Relaxed surfaces of La4ClPSi2O8 (P21/m)

Miller indices refer to the conventional cell with roughly a = 7.3 Å, b = 11.1 Å, c = 6.3 Å, beta = 90.8°. A slab's termination, or an adsorbate's site, needn't be the most stable one. Unless it was free, the lattice is the bulk crystal's, which may come from another functional.

A (100) slab (4 Cl, 16 La, 32 O, 4 P and 8 Si atoms), relaxed in r2SCAN+rVV10 with the first 26 atoms held:
64
Lattice="6.2928 0 0 0 11.1149 0 0 0 29.5599" pbc="T T F"
P 2.645 8.336 11.983
La 3.674 5.611 12.87
O 5.879 6.836 12.923
O 5.879 9.837 12.923
La 3.674 11.061 12.87
Si 0.557 0.041 13.028
Si 0.557 5.516 13.028
O 5.844 1.319 13.182
O 5.844 4.238 13.182
Cl 2.5 2.779 13.855
O 1.597 5.841 14.245
O 1.597 10.831 14.245
La 0.806 8.336 14.443
La 5.126 2.779 15.117
O 4.335 0.284 15.315
O 4.335 5.273 15.315
Cl 3.432 8.336 15.705
O 0.088 6.877 16.378
O 0.088 9.796 16.378
Si 5.375 5.599 16.532
Si 5.375 11.074 16.532
O 0.053 1.278 16.637
O 0.053 4.279 16.637
La 2.258 0.054 16.69
La 2.258 5.504 16.69
P 3.286 2.779 17.576
O 4.325 0.393 8.121
La 4.833 2.779 8.115
O 4.325 5.164 8.121
Cl 3.443 8.336 8.418
O 0.186 6.79 9.108
O 0.186 9.883 9.108
Si 5.438 -0.001 9.248
Si 5.438 5.558 9.248
O 0.107 1.337 9.337
O 0.107 4.221 9.337
La 2.326 5.826 9.506
La 2.326 10.846 9.506
P 3.325 2.779 10.353
O 4.561 5.962 10.581
O 4.561 10.711 10.581
La 5.534 8.336 10.826
La 0.553 2.779 11.31
O 1.468 0.39 11.724
O 1.468 5.167 11.724
O 4.464 5.948 17.836
O 4.464 10.725 17.836
La 5.379 8.336 18.25
La 0.398 2.779 18.734
O 1.371 0.404 18.979
O 1.371 5.153 18.979
P 2.607 8.336 19.207
La 3.605 0.269 20.054
La 3.605 5.288 20.054
O 5.825 6.894 20.223
O 5.825 9.778 20.223
Si 0.494 0.001 20.312
Si 0.494 5.557 20.312
O 5.746 1.232 20.452
O 5.746 4.325 20.452
Cl 2.489 2.779 21.142
O 1.607 5.951 21.439
La 1.098 8.336 21.444
O 1.607 10.722 21.439

A (100) slab (4 Cl, 16 La, 32 O, 4 P and 8 Si atoms), relaxed in r2SCAN+rVV10 with the first 34 atoms held:
64
Lattice="6.2928 0 0 0 11.1149 0 0 0 32.0824" pbc="T T F"
La 5.516 8.336 12.189
La 0.536 2.779 12.596
O 1.464 0.404 12.987
O 1.464 5.154 12.987
P 2.645 8.336 13.245
La 3.674 5.611 14.131
La 3.674 11.061 14.131
O 5.879 6.836 14.184
O 5.879 9.837 14.184
Si 0.557 0.041 14.289
Si 0.557 5.516 14.289
O 5.844 1.319 14.443
O 5.844 4.238 14.443
Cl 2.5 2.779 15.117
O 1.597 5.841 15.506
O 1.597 10.831 15.506
La 0.806 8.336 15.705
La 5.126 2.779 16.378
O 4.335 0.284 16.576
O 4.335 5.273 16.576
Cl 3.432 8.336 16.966
O 0.088 6.877 17.64
O 0.088 9.796 17.64
Si 5.375 5.599 17.793
Si 5.375 11.074 17.793
O 0.053 1.278 17.898
O 0.053 4.279 17.898
La 2.258 0.054 17.951
La 2.258 5.504 17.951
P 3.286 2.779 18.838
O 4.467 5.961 19.096
O 4.467 10.711 19.096
La 5.396 8.336 19.486
La 0.416 2.779 19.893
Cl 1.998 2.779 8.352
La 4.83 2.779 9.252
O 4.319 0.358 9.379
O 4.319 5.2 9.379
O 0.187 6.766 10.42
O 0.187 9.906 10.42
Si 5.398 5.57 10.545
Si 5.398 11.102 10.545
La 2.255 0.1 10.674
O 0.032 1.343 10.673
O 0.032 4.214 10.673
La 2.255 5.457 10.674
P 3.392 2.779 11.705
O 4.452 6.011 11.813
O 4.452 10.662 11.813
O 1.48 0.453 20.27
O 1.48 5.104 20.27
P 2.539 8.336 20.377
La 3.676 5.657 21.408
O 5.9 6.9 21.41
O 5.9 9.772 21.41
La 3.676 11.015 21.408
Si 0.534 0.013 21.537
Si 0.534 5.545 21.537
O 5.745 1.209 21.662
O 5.745 4.349 21.662
O 1.612 5.915 22.704
O 1.612 10.757 22.704
La 1.102 8.336 22.83
Cl 3.933 8.336 23.73

A (001) slab (4 Cl, 16 La, 32 O, 4 P and 8 Si atoms), relaxed in r2SCAN+rVV10 with the first 24 atoms held:
64
Lattice="7.2976 0 0 0 11.1149 0 0 0 29.1862" pbc="T T F"
La 0.089 8.336 12.107
Si 1.781 5.599 12.155
Si 1.781 11.074 12.155
La 3.192 2.779 12.428
O 0.464 5.961 13.041
O 0.464 10.711 13.041
O 2.981 0.284 13.215
O 2.981 5.273 13.215
La 5.415 5.611 13.917
La 5.415 11.061 13.917
Cl 2.576 8.336 14.112
P 0.702 2.779 14.227
P 6.284 8.336 14.96
Cl 4.41 2.779 15.074
La 1.572 0.054 15.27
La 1.572 5.504 15.27
O 4.005 5.841 15.971
O 4.005 10.831 15.971
O 6.523 0.404 16.145
O 6.523 5.154 16.145
La 3.794 8.336 16.758
Si 5.205 0.041 17.031
Si 5.205 5.516 17.031
La 6.897 2.779 17.08
P 1.378 2.779 8.233
Cl 1.858 8.336 8.171
La 1.741 0.193 8.979
La 1.741 5.365 8.979
O 4.083 5.97 9.621
O 4.083 10.703 9.621
O 6.75 0.314 9.828
O 6.75 5.244 9.828
La 3.754 8.336 10.508
Si 5.344 5.56 10.569
Si 5.344 11.112 10.569
La 7.026 2.779 10.732
O 1.709 1.275 11.206
O 1.709 4.282 11.206
O 1.93 6.897 11.183
O 1.93 9.776 11.183
O 5.104 1.283 11.585
O 5.104 4.274 11.585
O 5.462 6.896 11.573
O 5.462 9.776 11.573
O 1.524 1.339 17.613
O 1.524 4.219 17.613
O 1.883 6.841 17.601
O 1.883 9.832 17.601
O 5.056 1.339 18.003
O 5.056 4.218 18.003
O 5.278 6.833 17.981
O 5.278 9.84 17.981
La 7.258 8.336 18.454
Si 1.642 0.003 18.617
Si 1.642 5.555 18.617
La 3.233 2.779 18.678
O 0.236 5.871 19.359
O 0.236 10.801 19.359
O 2.903 0.412 19.566
O 2.903 5.145 19.566
La 5.245 5.75 20.207
La 5.245 10.922 20.207
Cl 5.128 2.779 21.015
P 5.608 8.336 20.953

A (110) slab (4 Cl, 16 La, 32 O, 4 P and 8 Si atoms), relaxed in r2SCAN+rVV10:
64
Lattice="6.2928 0 0 -0.1203 13.2959 0 0 0 27.2899" pbc="T T F"
O 1.742 4.834 7.899
O 4.526 10.611 8.237
O 0.399 12.46 8.252
O 5.719 6.191 8.607
Cl 2.29 8.306 8.559
La 6.115 1.347 9.036
Si 0.598 5.126 8.977
Si 5.594 11.541 9.025
La 3.615 4.773 9.2
La 5.138 8.433 9.316
La 2.47 11.379 9.279
O 6.005 3.778 9.478
P 2.783 1.939 9.676
O 0.211 10.454 9.865
O 4.7 12.612 9.884
O 1.514 5.436 10.357
O 4.265 6.579 10.912
O 5.97 1.388 11.405
O 0.045 8.066 11.447
O 1.378 12.606 11.366
P 3.469 9.963 11.654
La 0.784 3.54 11.797
La 3.727 0.3 12.004
Si 5.346 6.932 12.083
La 2.223 7.083 12.198
Si 0.631 0.351 12.268
La 0.36 10.435 12.31
O 0.042 5.75 12.63
Cl 3.477 4.139 12.69
O 1.666 1.322 13.052
O 5.773 12.709 13.111
O 4.476 7.322 13.4
O 1.335 8.695 13.89
O 4.265 1.399 14.238
O 0.038 3.308 14.179
Cl 2.335 11.878 14.599
O 5.77 10.267 14.66
Si 5.301 2.37 15.022
La 5.451 5.582 14.98
La 3.588 8.934 15.092
Si 0.465 9.085 15.207
La 2.205 2.421 15.286
La 5.028 12.477 15.493
P 2.343 6.054 15.635
O 5.767 7.951 15.843
O 6.255 1.333 15.885
O 4.433 3.411 15.924
O 1.546 9.438 16.378
O 4.298 10.581 16.933
O 1.112 3.405 17.406
O 5.6 5.563 17.425
P 3.149 0.783 17.614
O 6.1 12.239 17.812
La 3.341 4.638 18.011
La 0.673 7.585 17.974
La 2.196 11.244 18.089
La 6.109 1.374 18.253
Si 0.217 4.476 18.265
Si 5.214 10.891 18.313
Cl 3.522 7.711 18.731
O 0.092 9.826 18.683
O 5.412 3.557 19.038
O 1.285 5.407 19.053
O 4.069 11.183 19.391

A (101) slab (6 Cl, 24 La, 48 O, 6 P and 12 Si atoms), relaxed in r2SCAN+rVV10 with the first 32 atoms held:
96
Lattice="9.7144 0 0 0 11.1149 0 0 0 28.5654" pbc="T T F"
La 5.28 8.336 12.547
La 2.605 5.611 12.649
La 2.605 11.061 12.649
O 7.099 1.278 12.881
Cl 1.09 2.779 12.88
O 7.099 4.279 12.881
O 7.316 6.877 13.026
O 7.316 9.796 13.026
O 0.201 5.841 13.301
O 0.201 10.831 13.301
O 4.96 5.961 13.502
O 4.96 10.711 13.502
Si 6.537 5.599 13.68
Si 6.537 11.074 13.68
La 9.244 8.336 13.764
P 2.592 8.336 14.006
P 4.374 2.779 14.559
La 7.436 2.779 14.802
Si 0.428 0.041 14.886
Si 0.428 5.516 14.886
O 2.006 0.404 15.064
O 2.006 5.154 15.064
O 6.765 0.284 15.264
O 6.765 5.273 15.264
O 9.364 1.319 15.539
O 9.364 4.238 15.539
O 9.581 6.836 15.684
Cl 5.876 8.336 15.686
O 9.581 9.837 15.684
La 4.361 0.054 15.917
La 4.361 5.504 15.917
La 1.686 2.779 16.019
Cl 6.189 2.779 6.68
P 6.688 8.336 7.608
La 6.862 0.245 8
La 6.862 5.313 8
La 9.509 8.336 8.067
O 1.552 1.23 8.184
O 1.552 4.327 8.184
O 1.773 7.012 8.454
O 1.773 9.661 8.454
O 4.622 5.838 8.553
O 4.622 10.834 8.553
La 3.792 8.336 8.736
O 9.138 5.998 8.767
O 9.138 10.674 8.767
Si 1.065 5.635 8.931
Si 1.065 11.037 8.931
La 1.884 2.779 9.75
P 8.286 2.779 9.839
Si 4.691 5.587 10.144
Si 4.691 11.085 10.144
O 6.295 0.252 10.382
O 6.295 5.306 10.382
O 1.219 0.214 10.569
O 1.219 5.343 10.569
O 3.915 1.26 10.79
O 3.915 4.298 10.79
O 4.127 6.931 10.886
Cl 9.387 8.336 10.934
O 4.127 9.741 10.886
La 8.624 0.242 11.247
La 8.624 5.315 11.247
La 5.762 2.779 11.417
La 1.204 8.336 17.148
La 8.056 5.8 17.319
La 8.056 10.873 17.319
Cl 7.293 2.779 17.632
O 2.839 1.374 17.68
O 2.839 4.184 17.68
O 3.051 6.817 17.776
O 3.051 9.855 17.776
O 5.746 5.772 17.997
O 5.746 10.901 17.997
O 0.671 5.809 18.183
O 0.671 10.863 18.183
Si 2.274 0.03 18.421
Si 2.274 5.528 18.421
P 8.394 8.336 18.726
La 5.081 8.336 18.815
Si 5.9 0.078 19.635
Si 5.9 5.48 19.635
O 7.543 0.44 19.799
La 3.174 2.779 19.83
O 7.543 5.117 19.799
O 2.344 0.281 20.013
O 2.344 5.277 20.013
O 5.192 1.454 20.112
O 5.192 4.103 20.112
O 5.414 6.788 20.381
O 5.414 9.885 20.381
La 7.171 2.779 20.498
La 0.103 5.802 20.565
La 0.103 10.87 20.565
P 0.278 2.779 20.957
Cl 0.777 8.336 21.885

A (100) slab (6 Cl, 24 La, 48 O, 6 P and 12 Si atoms), relaxed in r2SCAN+rVV10 with the first 40 atoms held:
96
Lattice="6.2928 0 0 0 11.1149 0 0 0 39.379" pbc="T T F"
Cl 2.5 2.779 15.117
O 1.597 5.841 15.506
O 1.597 10.831 15.506
La 0.806 8.336 15.705
La 5.126 2.779 16.378
O 4.335 0.284 16.576
O 4.335 5.273 16.576
Cl 3.432 8.336 16.966
O 0.088 6.877 17.64
O 0.088 9.796 17.64
Si 5.375 5.599 17.793
Si 5.375 11.074 17.793
O 0.053 1.278 17.898
O 0.053 4.279 17.898
La 2.258 0.054 17.951
La 2.258 5.504 17.951
P 3.286 2.779 18.838
O 4.467 5.961 19.096
O 4.467 10.711 19.096
La 5.396 8.336 19.486
La 0.416 2.779 19.893
O 1.344 0.404 20.283
O 1.344 5.154 20.283
P 2.525 8.336 20.541
La 3.554 5.611 21.428
La 3.554 11.061 21.428
O 5.758 6.836 21.481
O 5.758 9.837 21.481
Si 0.436 0.041 21.586
Si 0.436 5.516 21.586
O 5.724 1.319 21.739
O 5.724 4.238 21.739
Cl 2.38 2.779 22.413
O 1.476 5.841 22.803
O 1.476 10.831 22.803
La 0.686 8.336 23.001
La 5.005 2.779 23.674
O 4.215 0.284 23.873
O 4.215 5.273 23.873
Cl 3.312 8.336 24.262
Cl 2.052 2.779 8.365
La 4.882 2.779 9.244
O 4.367 0.368 9.372
O 4.367 5.19 9.372
O 0.262 6.743 10.36
O 0.262 9.93 10.36
Si 5.455 5.564 10.527
Si 5.455 11.109 10.527
La 2.316 0.13 10.683
O 0.077 1.355 10.664
O 0.077 4.202 10.664
La 2.316 5.427 10.683
P 3.439 2.779 11.735
O 4.539 6.024 11.804
O 4.539 10.649 11.804
La 5.783 8.336 12.109
La 0.456 2.779 12.63
O 1.456 0.413 12.991
O 1.456 5.144 12.991
P 2.586 8.336 13.094
La 3.68 5.645 14.11
La 3.68 11.027 14.11
O 5.89 6.848 14.181
O 5.89 9.825 14.181
Si 0.556 0.037 14.294
Si 0.556 5.52 14.294
O 5.83 1.303 14.456
O 5.83 4.255 14.456
O 6.274 6.86 24.923
O 6.274 9.812 24.923
Si 5.256 5.595 25.085
Si 5.256 11.078 25.085
O 6.215 1.29 25.198
O 6.215 4.267 25.198
La 2.132 0.088 25.269
La 2.132 5.47 25.269
P 3.226 2.779 26.285
O 4.356 5.971 26.388
O 4.356 10.702 26.388
La 5.356 8.336 26.749
La 0.028 2.779 27.27
O 1.272 0.466 27.575
O 1.272 5.091 27.575
P 2.372 8.336 27.644
La 3.496 5.688 28.696
O 5.734 6.913 28.715
O 5.734 9.76 28.715
La 3.496 10.985 28.696
Si 0.357 0.006 28.852
Si 0.357 5.551 28.852
O 5.55 1.185 29.019
O 5.55 4.372 29.019
O 1.444 5.925 30.007
O 1.444 10.747 30.007
La 0.929 8.336 30.135
Cl 3.76 8.336 31.014
